Relaxed point defects in LiIn5S8 (F-43m)

Each is one defect in a periodic cell, named by the atoms that it adds and removes. Nearby atoms may have rearranged, and its site needn't be the most stable one. Unless it was free, the lattice is the bulk crystal's, which may come from another functional.

P in place of one S atom (In20Li4PS31, charge -1), relaxed in r2SCAN:
56
Lattice="0 10.8151 0 -10.8151 0 0 0 0 10.8151" pbc="T T T"
Li -10.812 0.003 0.008
S -6.668 1.259 1.249
S -1.26 6.677 1.25
S -4.137 9.555 1.247
S -9.558 4.146 1.251
In -3.989 1.418 1.417
S -1.402 1.408 1.403
S -3.978 3.988 1.358
In -1.416 3.988 1.419
In -9.399 6.825 1.417
S -6.826 6.838 1.352
S -9.407 9.412 1.403
In -6.827 9.402 1.417
In -2.696 8.121 2.727
In -8.056 2.76 2.772
S -3.986 1.347 3.988
In -1.419 1.417 3.984
In -4.063 3.957 3.973
S -1.467 3.991 3.994
S -9.46 6.828 3.987
In -6.846 6.753 3.965
S -6.819 9.349 3.992
In -9.392 9.394 3.985
S -9.564 1.249 4.148
P -6.604 4.211 4.2
S -4.111 6.703 4.162
S -1.238 9.574 4.157
Li -0.041 5.393 5.405
Li -5.419 10.789 5.404
S -1.253 1.256 6.671
In -6.841 3.979 6.747
S -4.099 4.155 6.708
S -6.66 6.717 6.707
S -9.557 9.561 6.672
In -9.392 1.422 6.823
S -6.82 1.367 6.828
S -9.451 3.993 6.83
In -3.991 6.826 6.823
S -1.4 6.826 6.82
S -3.986 9.415 6.82
In -1.413 9.4 6.835
In -2.691 2.71 8.133
In -8.104 8.124 8.134
S -6.815 4.002 9.345
S -9.407 1.406 9.411
In -6.826 1.426 9.393
In -9.391 3.986 9.396
S -3.995 6.819 9.412
In -1.421 6.831 9.395
In -3.981 9.393 9.395
S -1.4 9.412 9.415
S -4.143 1.248 9.56
S -1.24 4.159 9.568
S -9.567 6.672 9.561
S -6.654 9.577 9.567
Li -5.43 5.398 10.801

P in place of one S atom (In20Li4PS31, charge +1), loosely relaxed in r2SCAN:
56
Lattice="0 10.8151 0 -10.8151 0 0 0 0 10.8151" pbc="T T T"
Li -0.005 10.781 0.075
S -9.653 4.06 1.132
S -6.72 1.277 1.222
S -1.179 6.627 1.302
S -6.718 6.885 1.342
In -6.892 9.444 1.321
S -4.163 9.596 1.282
S -1.501 1.393 1.398
In -1.52 3.973 1.362
In -9.26 6.624 1.437
In -4.075 1.445 1.474
S -9.454 9.215 1.546
S -4.111 4.034 1.556
In -8.137 2.75 2.65
In -2.628 8.154 2.618
In -6.381 6.986 3.879
In -1.454 1.363 3.966
S -1.288 3.948 3.954
S -9.055 6.024 4.048
S -6.791 9.443 3.953
In -9.328 9.619 4.023
S -9.593 1.304 4.133
S -4.055 1.466 4.054
In -3.749 4.035 4.094
P -7.396 4.64 4.168
S -3.923 6.696 4.194
S -1.202 9.523 4.155
Li -5.426 0.022 5.479
Li -0.122 5.343 5.507
S -1.307 1.236 6.641
S -4.242 4.184 6.62
S -9.566 9.51 6.607
S -6.89 1.503 6.72
In -7.05 4.114 6.748
S -6.612 6.774 6.659
In -9.455 1.4 6.845
In -1.455 9.393 6.84
S -9.625 3.964 6.911
S -1.42 6.826 6.876
S -4.014 9.412 6.858
In -3.993 6.83 6.972
In -2.769 2.703 8.071
In -8.104 8.109 8.132
In -6.831 1.479 9.293
S -6.879 4.044 9.326
S -9.411 1.322 9.405
In -9.482 3.912 9.401
In -3.968 9.439 9.437
S -1.39 9.441 9.421
S -3.957 6.851 9.515
In -1.366 6.869 9.453
S -6.668 9.616 9.526
S -4.2 1.301 9.57
S -1.369 4.153 9.558
S -9.535 6.663 9.574
Li -5.415 5.368 10.772

P in place of one S atom (In20Li4PS31, charge +3), loosely relaxed in r2SCAN:
56
Lattice="0 10.8151 0 -10.8151 0 0 0 0 10.8151" pbc="T T T"
Li -10.789 0.047 0.009
Li -5.381 5.475 0.078
S -9.729 4.091 1.161
S -1.275 6.621 1.216
In -9.405 6.734 1.248
S -6.775 1.283 1.321
In -1.539 3.939 1.316
S -4.217 9.569 1.302
S -1.509 1.373 1.36
S -9.432 9.274 1.433
In -6.859 9.351 1.437
In -4.094 1.428 1.484
S -6.855 6.739 1.523
S -4.101 4.013 1.557
In -2.684 8.119 2.627
In -8.3 2.76 2.682
In -1.436 1.287 3.919
S -1.226 3.87 3.926
S -9.669 6.402 3.876
In -9.403 9.298 3.986
S -6.849 9.337 4.046
S -9.562 1.124 4.077
S -4.036 1.429 4.054
In -3.67 3.958 4.08
In -6.459 6.889 4.068
S -3.982 6.6 4.209
S -1.221 9.455 4.156
P -8.21 4.923 4.293
Li -0.289 5.331 5.547
Li -5.416 10.812 5.454
S -8.907 4.196 6.148
In -9.222 1.308 6.61
S -1.153 1.295 6.592
S -9.5 9.487 6.622
S -4.051 4.194 6.653
S -6.707 1.547 6.817
S -6.506 6.703 6.757
S -1.376 6.902 6.884
In -3.902 6.961 6.912
S -3.955 9.51 6.858
In -1.381 9.49 6.902
In -6.515 4.094 7.196
In -2.688 2.574 8.102
In -8.056 8.108 8.14
S -9.445 1.493 9.153
In -6.865 1.398 9.432
S -9.558 6.586 9.444
In -1.456 6.895 9.439
In -3.97 9.462 9.444
In -9.479 3.966 9.519
S -1.296 4.156 9.455
S -4.012 6.875 9.464
S -1.387 9.465 9.46
S -4.211 1.295 9.608
S -6.904 4.007 9.598
S -6.692 9.589 9.603

P in place of one S atom (In20Li4PS31, charge +2, atomic moments summing to 0.5 μB), loosely relaxed in r2SCAN:
56
Lattice="0 10.8151 0 -10.8151 0 0 0 0 10.8151" pbc="T T T"
Li -5.4 5.418 0.004
Li -0.003 10.781 0.068
S -9.686 4.071 1.103
S -6.732 1.251 1.227
In -1.53 3.964 1.333
S -1.204 6.626 1.288
In -6.864 9.4 1.344
S -4.182 9.586 1.28
S -1.505 1.388 1.389
In -9.291 6.627 1.356
In -4.076 1.439 1.461
S -4.11 4.027 1.533
S -6.737 6.818 1.493
S -9.439 9.197 1.518
In -8.23 2.689 2.567
In -2.667 8.13 2.629
S -1.282 3.972 3.938
In -1.48 1.375 3.954
S -4.067 1.487 4.043
S -9.043 6.053 4.028
In -6.492 7.118 4.041
S -6.838 9.548 3.976
In -9.39 9.642 3.985
S -9.634 1.31 4.124
In -3.74 4.039 4.064
S -1.237 9.519 4.146
P -7.565 4.554 4.181
S -4.021 6.673 4.198
Li -5.398 0.059 5.494
Li -0.13 5.335 5.532
S -1.284 1.265 6.627
S -4.214 4.198 6.619
S -9.557 9.526 6.584
S -6.845 1.538 6.744
S -6.613 6.747 6.672
In -9.413 1.406 6.809
S -9.457 3.985 6.824
S -4.008 9.424 6.843
In -1.443 9.429 6.845
In -6.867 4.113 6.943
In -3.941 6.854 6.941
S -1.387 6.854 6.863
In -2.77 2.673 8.083
In -8.128 8.132 8.123
In -6.851 1.451 9.342
S -9.427 1.341 9.367
In -9.498 3.921 9.358
In -1.386 6.886 9.445
In -3.973 9.439 9.423
S -1.396 9.451 9.42
S -6.884 4.032 9.454
S -1.35 4.16 9.508
S -9.542 6.649 9.537
S -3.968 6.854 9.488
S -6.68 9.587 9.542
S -4.214 1.286 9.571
